Relaxed structures: Cmcm BaCu4S3(011) on Pm-3m BaSnO3(110)

1 cell of BaCu4S3(011) on 3 of BaSnO3(110), with [100] along [001]; the film is strained by +5.0% and +0.1% in the plane and −1.8% along its normal. The learned potential PET-MAD placed the film on the substrate, for up to three pairs of terminations. DFT then relaxed up to 6 Å on each side of the interface, with the rest of the substrate held and the rest of the film rigid, and the same atoms of each slab alone.

The interface (33 Ba, 48 Cu, 63 O, 36 S and 21 Sn atoms), relaxed in r2SCAN+rVV10:
201
Lattice="4.1233 0 0 0 17.4936 0 0 0 57.6" pbc="T T F"
O 2.063 4.47 6.624
O 2.063 10.302 6.624
O 2.063 16.133 6.624
Ba 0.001 5.684 7.632
Ba 0.001 11.515 7.632
Ba 0.001 17.346 7.632
O 0.001 2.621 7.776
O 0.001 8.452 7.776
O 0.001 14.284 7.776
Sn 2.063 2.974 7.873
Sn 2.063 8.805 7.873
Sn 2.063 14.636 7.873
O 2.062 1.304 9.071
O 2.062 7.136 9.071
O 2.062 12.967 9.071
O 2.058 4.23 9.444
O 2.058 10.061 9.444
O 2.058 15.892 9.444
O 4.123 0.017 10.703
Sn 2.061 5.826 10.707
O 4.123 5.848 10.703
Sn 2.061 11.657 10.707
O 4.123 11.679 10.703
Sn 2.061 17.488 10.707
Ba 4.121 2.889 10.754
Ba 4.121 8.72 10.754
Ba 4.121 14.551 10.754
O 2.062 1.458 12.176
O 2.062 4.373 12.176
O 2.062 7.289 12.176
O 2.062 10.205 12.176
O 2.062 13.12 12.176
O 2.062 16.036 12.176
Ba 0 0 13.634
O 0 2.916 13.634
Sn 2.062 2.916 13.634
Ba 0 5.831 13.634
O 0 8.747 13.634
Sn 2.062 8.747 13.634
Ba 0 11.662 13.634
O 0 14.578 13.634
Sn 2.062 14.578 13.634
O 2.062 1.458 15.091
O 2.062 4.373 15.091
O 2.062 7.289 15.091
O 2.062 10.205 15.091
O 2.062 13.12 15.091
O 2.062 16.036 15.091
O 0 0 16.549
Sn 2.062 0 16.549
Ba 0 2.916 16.549
O 0 5.831 16.549
Sn 2.062 5.831 16.549
Ba 0 8.747 16.549
O 0 11.662 16.549
Sn 2.062 11.662 16.549
Ba 0 14.578 16.549
O 2.062 1.458 18.007
O 2.062 4.373 18.007
O 2.062 7.289 18.007
O 2.062 10.205 18.007
O 2.062 13.12 18.007
O 2.062 16.036 18.007
Ba 0 0 19.465
O 0 2.916 19.465
Sn 2.062 2.916 19.465
Ba 0 5.831 19.465
O 0 8.747 19.465
Sn 2.062 8.747 19.465
Ba 0 11.662 19.465
O 0 14.578 19.465
Sn 2.062 14.578 19.465
O 2.062 1.458 20.923
O 2.062 4.373 20.923
O 2.062 7.289 20.923
O 2.062 10.205 20.923
O 2.062 13.12 20.923
O 2.062 16.036 20.923
Ba 4.122 14.573 22.339
Sn 2.058 0.008 22.38
Ba 4.118 2.893 22.404
Sn 2.059 5.822 22.386
O 4.121 5.823 22.395
Ba 0 8.757 22.353
O 0.002 11.695 22.364
Sn 2.064 11.654 22.366
O 4.12 17.492 22.4
O 2.059 10.158 23.727
O 2.058 1.443 23.847
O 2.06 16.035 23.812
O 2.052 4.366 23.892
O 2.071 13.009 23.935
O 2.063 7.197 23.972
O 0.003 8.722 25.042
O 0.005 14.491 25.114
Ba 4.12 5.827 25.198
Sn 2.057 14.573 25.202
Sn 2.064 8.837 25.282
Ba 0.022 11.575 25.326
Sn 2.045 2.854 25.351
O 4.107 2.944 25.353
Ba 4.097 17.417 25.386
O 2.095 10.338 26.58
O 2.178 15.824 26.735
O 2.023 1.438 26.781
S 2.055 4.636 27.431
Cu 2.076 6.949 27.86
S 0.032 7.869 27.88
Cu 2.5 13.881 27.961
S 0.412 13.004 28.247
Ba 4.051 2.172 28.334
Cu 1.288 16.143 28.302
Cu 4.084 5.504 28.641
Ba 2.36 10.445 29.103
S 0.567 17.122 30.027
Cu 0.389 7.555 30.052
Cu 1.024 14.1 30.063
Cu 2.711 16.171 30.316
S 0.112 4.367 30.634
Cu 1.985 5.65 30.557
S 2.428 7.822 31.028
S 0.38 10.79 31.685
Cu 3.808 12.846 31.835
S 2.35 14.466 31.8
Cu 0.585 2.508 32.061
S 2.596 1.577 32.409
Cu 2.718 4.09 32.353
Cu 2.415 10.893 32.725
Ba 0.362 7.819 33.337
Ba 0.364 16.545 33.293
Cu 2.425 13.435 33.907
S 2.422 5.439 34.142
Cu 0.359 4.391 34.248
Cu 0.371 11.375 34.299
Cu 2.424 2.691 34.362
S 2.426 10.061 34.883
S 0.363 13.569 34.912
S 0.364 2.639 35.795
S 2.428 16.625 35.761
Cu 0.36 9.991 36.337
Cu 2.428 1.314 36.403
Cu 2.425 8.31 36.434
S 0.363 7.268 36.537
Cu 0.367 16.752 36.77
Ba 2.426 4.886 37.336
Ba 2.424 13.654 37.38
Cu 0.364 1.776 37.95
S 0.361 11.273 38.186
Cu 2.42 10.226 38.291
Cu 2.433 17.21 38.342
Cu 0.363 8.526 38.405
S 0.364 15.895 38.926
S 2.424 1.91 38.955
S 0.366 4.966 39.805
S 2.425 8.474 39.838
Cu 0.366 7.148 40.446
Cu 2.422 15.826 40.38
Cu 0.363 14.144 40.477
S 2.425 13.103 40.58
Cu 2.429 5.092 40.813
Ba 0.362 1.995 41.423
Ba 0.364 10.721 41.379
Cu 2.425 7.61 41.993
S 2.422 17.108 42.229
Cu 0.359 16.06 42.334
Cu 0.371 5.551 42.385
Cu 2.424 14.36 42.448
S 2.426 4.236 42.969
S 0.363 7.745 42.998
S 2.428 10.8 43.847
S 0.364 14.308 43.881
Cu 0.36 4.167 44.423
Cu 2.425 2.485 44.52
Cu 2.428 12.983 44.489
S 0.363 1.444 44.623
Cu 0.367 10.927 44.856
Ba 2.426 16.555 45.422
Ba 2.424 7.83 45.466
Cu 0.364 13.445 46.035
S 0.283 5.565 46.191
Cu 2.347 4.478 46.283
Cu 4.048 2.381 46.602
Cu 2.856 11.452 46.564
S 0.271 9.841 46.96
S 2.363 13.521 47.135
S 2.151 2.754 47.784
S 0.372 16.689 47.765
Cu 1.486 10.861 48.468
Cu 0.084 8.234 48.707
Cu 0.655 1.192 48.789
Cu 2.468 16.779 48.853
S 2.196 7.166 49.091
Ba 0.14 4.647 49.192
Ba 0.29 14.061 49.556
Cu 2.067 9.057 50.104
Cu 4.053 10.481 50.302
S 2.009 11.233 50.627
Cu 2.402 1.084 50.826
S 0.333 1.98 50.929
Cu 0.327 17.122 50.912
S 2.382 15.973 50.987

The strained slab of Cmcm BaCu4S3(011) alone (12 Ba, 48 Cu and 36 S atoms), relaxed in r2SCAN+rVV10:
96
Lattice="4.1233 0 0 0 17.4936 0 0 0 38.4" pbc="T T F"
S 0.381 8.304 7.584
S 2.42 4.783 7.672
Cu 2.439 7.146 7.659
Cu 0.35 5.612 7.862
S 1.006 13.09 7.935
Cu 0.897 15.236 8.49
Cu 3.091 13.705 8.603
Ba 2.449 10.159 8.95
Ba 2.681 2.193 9.403
S 0.636 17.136 9.451
Cu 0.269 7.468 9.718
Cu 2.186 5.656 9.802
Cu 2.798 16.099 9.947
Cu 1.25 13.38 10.155
S 0.645 4.077 10.839
S 2.375 7.657 10.832
S 0.362 10.835 11.446
Cu 3.542 12.772 11.604
S 2.339 14.566 11.654
Cu 2.827 4.397 12.001
Cu 0.417 2.364 12.345
S 2.485 1.252 12.396
Cu 2.358 10.816 12.581
Ba 0.335 16.498 13.125
Ba 0.333 7.773 13.169
Cu 2.396 13.388 13.738
S 2.393 5.392 13.974
Cu 0.329 4.345 14.079
Cu 0.342 11.328 14.13
Cu 2.395 2.645 14.194
S 2.396 10.014 14.715
S 0.333 13.522 14.744
S 0.334 2.592 15.627
S 2.398 16.578 15.593
Cu 2.398 1.267 16.234
Cu 0.331 9.944 16.169
Cu 2.395 8.263 16.265
S 0.334 7.222 16.369
Cu 0.337 16.705 16.602
Ba 2.396 4.839 17.168
Ba 2.395 13.607 17.212
Cu 0.334 1.729 17.781
S 0.331 11.227 18.017
Cu 2.391 10.179 18.122
Cu 0.333 8.479 18.237
Cu 2.403 17.163 18.173
S 2.395 1.863 18.787
S 0.334 15.848 18.758
S 0.336 4.919 19.636
S 2.396 8.427 19.669
Cu 2.393 15.779 20.212
Cu 0.336 7.101 20.277
Cu 0.333 14.098 20.308
S 2.395 13.056 20.412
Cu 2.399 5.046 20.645
Ba 0.335 10.674 21.211
Ba 0.333 1.948 21.255
Cu 2.396 7.564 21.824
S 2.393 17.061 22.06
Cu 0.342 5.504 22.216
Cu 0.329 16.014 22.166
Cu 2.395 14.314 22.28
S 2.396 4.189 22.801
S 0.333 7.698 22.83
S 2.398 10.753 23.679
S 0.334 14.261 23.713
Cu 0.331 4.12 24.255
Cu 2.398 12.936 24.32
Cu 2.395 2.439 24.352
S 0.334 1.397 24.455
Cu 0.337 10.88 24.688
Ba 2.395 7.783 25.298
Ba 2.396 16.508 25.254
Cu 0.334 13.398 25.867
S 0.254 5.518 26.023
Cu 2.318 4.431 26.115
Cu 4.019 2.335 26.434
Cu 2.826 11.405 26.395
S 0.241 9.794 26.792
S 2.333 13.474 26.966
S 2.121 2.707 27.616
S 0.343 16.643 27.597
Cu 1.456 10.814 28.299
Cu 0.054 8.188 28.539
Cu 0.626 1.145 28.621
Cu 2.438 16.733 28.685
S 2.166 7.119 28.923
Ba 0.11 4.6 29.023
Ba 0.261 14.014 29.388
Cu 2.037 9.01 29.936
Cu 4.024 10.434 30.134
S 1.98 11.187 30.458
Cu 2.372 1.037 30.658
Cu 0.297 17.075 30.743
S 0.304 1.933 30.76
S 2.353 15.926 30.819
